Relaxed surfaces of Al2V4O13 (C2/m)

Miller indices refer to the conventional cell with roughly a = 11.7 Å, b = 3.6 Å, c = 20.5 Å, beta = 101.5°. A slab's termination, or an adsorbate's site, needn't be the most stable one. Unless it was free, the lattice is the bulk crystal's, which may come from another functional.

A (001) slab (4 Al, 26 O and 8 V atoms), relaxed in r2SCAN:
38
Lattice="3.5885 0 0 -1.7943 5.8195 0 0 0 34.679" pbc="T T F"
O 1.794 3.606 7.241
V 1.794 3.547 8.801
O 1.794 1.724 9.032
O 0 3.996 9.176
O 1.794 5.552 9.246
V 1.794 0.114 9.675
O 1.794 3.446 11.163
O 1.794 0.252 11.275
V 1.794 3.541 12.772
O 0 4.019 13.053
Al 1.794 0.087 13.245
O 1.794 1.929 13.346
O 1.794 5.596 13.374
O 1.794 0.063 15.193
O 1.794 3.743 15.257
Al 1.794 5.579 15.427
O 0 1.667 15.486
V 1.794 2.134 15.741
O 1.794 5.449 17.295
O 1.794 2.177 17.384
V 1.794 5.491 18.938
O 1.794 0.138 19.193
Al 1.794 2.046 19.252
O 1.794 3.882 19.423
O 0 1.742 19.486
O 1.794 2.029 21.305
O 1.794 5.696 21.333
Al 0 1.719 21.434
O 0 3.606 21.626
V 1.794 4.084 21.907
O 0 1.554 23.404
O 1.794 4.179 23.516
V 0 1.691 25.004
O 1.794 2.073 25.433
O 0 3.629 25.503
O 0 0.082 25.647
V 1.794 4.078 25.878
O 1.794 4.019 27.438

A (110) slab (12 Al, 78 O and 24 V atoms), relaxed in r2SCAN:
114
Lattice="6.0898 0 0 -2.2542 20.4391 0 0 0 24.2171" pbc="T T F"
O 1.326 18.738 6.846
O 1.93 6.182 7.141
O 3.598 12.076 7.396
O 2.195 2.33 7.468
O 3.634 8.251 7.698
O 3.82 4.531 7.884
Al 3.599 6.382 7.858
O -0.71 6.656 7.947
O -0.59 10.347 7.895
O -0.75 14.097 7.933
O 1.061 16.192 7.916
O -0.926 18.16 7.85
Al -0.782 12.16 8.083
V 0.883 17.978 8.141
O 0.984 12.546 8.237
O 5.246 2.24 8.329
V 3.598 2.938 8.257
V -0.778 8.737 8.396
V 0.915 6.072 8.504
V 0.905 14.576 8.593
O 0.77 4.463 8.739
O 0.905 8.291 8.681
V 2.635 12.039 8.775
O 2.629 14.189 8.852
V 0.878 2.159 8.958
O 2.637 18.292 8.976
O 1.003 0.6 9.057
O 2.476 10.421 9.086
Al 2.606 8.603 9.253
V -1.849 17.925 9.325
O 2.73 6.601 9.427
Al 4.311 14.469 9.495
O 4.271 16.285 9.474
O 4.462 12.501 9.65
O 2.797 2.703 9.768
O 4.566 8.79 9.919
O 0.172 18.484 9.94
O 0.282 14.735 10.121
O 0.591 6.397 10.588
O 0.654 2.551 10.831
O 2.349 12.389 10.831
O 2.389 8.487 11.105
O -1.905 18.586 11.125
Al 2.393 6.542 11.233
O 4.182 14.395 11.341
O 2.492 4.693 11.548
Al 4.163 12.428 11.486
O 2.259 0.114 11.62
V 2.403 3.072 11.589
O 4.153 6.774 11.713
O 4.298 10.623 11.703
V -0.01 18.98 11.656
V 4.266 8.987 11.901
O -0.162 12.674 11.92
O 3.981 2.544 12.013
O 0.032 16.595 11.956
V -0.328 6.227 12.069
V -0.066 15.006 12.148
O 1.715 18.688 12.204
O -0.426 4.637 12.261
O -0.232 8.558 12.297
V 1.43 12.246 12.316
O 1.398 10.61 12.515
O 1.544 14.459 12.504
O 5.691 0.68 12.598
V 5.706 2.253 12.561
V 3.293 18.161 12.628
Al 1.533 8.804 12.731
O 3.204 16.539 12.669
O 1.514 6.838 12.876
Al 3.303 14.69 12.984
O 1.512 2.647 13.092
O 3.307 12.746 13.112
O 3.347 8.843 13.386
O -1.047 18.681 13.386
O -0.984 14.836 13.63
O -0.676 6.498 14.096
O 5.525 2.749 14.277
O 1.131 12.443 14.298
O 2.899 18.529 14.449
O 1.234 8.731 14.568
O 1.425 4.948 14.743
Al 1.385 6.763 14.722
O 2.966 14.631 14.79
V 1.455 3.308 14.892
Al 3.09 12.63 14.964
O 3.22 10.812 15.131
O 0.858 0.194 15.16
O 3.059 2.941 15.241
V -1.271 19.074 15.259
O 3.067 7.044 15.365
V 3.061 9.194 15.442
O -1.299 12.941 15.536
O -1.163 16.77 15.478
V 4.791 6.657 15.624
V -1.308 15.16 15.713
V 0.385 12.496 15.821
O 0.45 18.993 15.888
O 4.712 8.686 15.98
V 2.098 18.295 15.96
V 4.813 3.254 16.076
Al 0.388 9.072 16.134
O 4.635 5.04 16.301
O 0.356 7.136 16.284
O 0.196 10.885 16.322
O 0.317 14.577 16.27
O 1.876 16.702 16.333
O 0.533 3.073 16.367
Al 2.097 14.851 16.359
O 2.062 12.981 16.519
O 3.501 18.903 16.749
O 2.098 9.157 16.821
O 3.766 15.05 17.077
O 4.37 2.495 17.371

A (100) slab (8 Al, 52 O and 16 V atoms), relaxed in r2SCAN:
76
Lattice="3.5885 0 0 0 20.7958 0 0 0 28.1406" pbc="T T F"
O 0 11.864 7.673
O 0 6.029 8.049
O 0 14.453 8.569
O 0 17.173 8.894
O 0 20.507 8.899
V 0 12.713 8.981
V 0 6.522 9.532
O 0 8.236 9.53
O 1.794 12.652 9.532
V 0 15.832 9.69
O 1.794 6.167 10.046
O 1.794 15.683 10.215
V 0 0.168 10.393
O 0 1.872 10.393
Al 0 9.651 10.571
O 0 11.611 10.742
O 1.794 9.898 10.751
O 1.794 20.497 10.853
Al 1.794 11.797 11.222
Al 0 3.371 11.345
O 0 5.261 11.413
O 1.794 3.539 11.556
O 0 15.621 11.729
Al 1.794 5.529 11.789
O 1.794 13.56 12.008
O 1.794 17.921 12.034
V 1.794 15.193 12.139
O 0 19.9 12.305
O 1.794 7.302 12.437
O 0 9.218 12.362
V 1.794 19.445 12.463
V 1.794 8.907 12.813
O 1.794 11.153 12.951
O 0 2.942 13.119
O 1.794 1.005 13.323
V 1.794 2.581 13.492
O 1.794 5.066 13.661
O 1.794 15.559 13.799
O 1.794 19.293 14.341
O 1.794 8.99 14.479
V 1.794 11.476 14.648
O 1.794 13.051 14.818
O 0 11.115 15.022
O 1.794 2.904 15.189
V 1.794 5.15 15.328
O 1.794 6.755 15.704
V 1.794 15.408 15.678
O 0 4.839 15.779
O 0 14.953 15.835
V 1.794 19.66 16.002
O 1.794 0.496 16.133
O 1.794 16.931 16.107
Al 1.794 8.528 16.351
O 0 19.232 16.412
O 1.794 10.517 16.585
O 0 8.796 16.727
Al 0 10.686 16.796
Al 1.794 2.26 16.918
O 1.794 14.356 17.287
O 0 2.445 17.399
O 1.794 4.159 17.39
Al 0 4.406 17.569
O 0 12.185 17.747
V 0 13.889 17.747
O 1.794 19.169 17.926
O 1.794 7.89 18.095
V 0 19.021 18.45
O 1.794 1.405 18.609
O 0 5.821 18.61
V 0 7.534 18.608
V 0 1.343 19.16
O 0 14.346 19.241
O 0 17.679 19.247
O 0 20.399 19.572
O 0 8.027 20.091
O 0 2.193 20.468
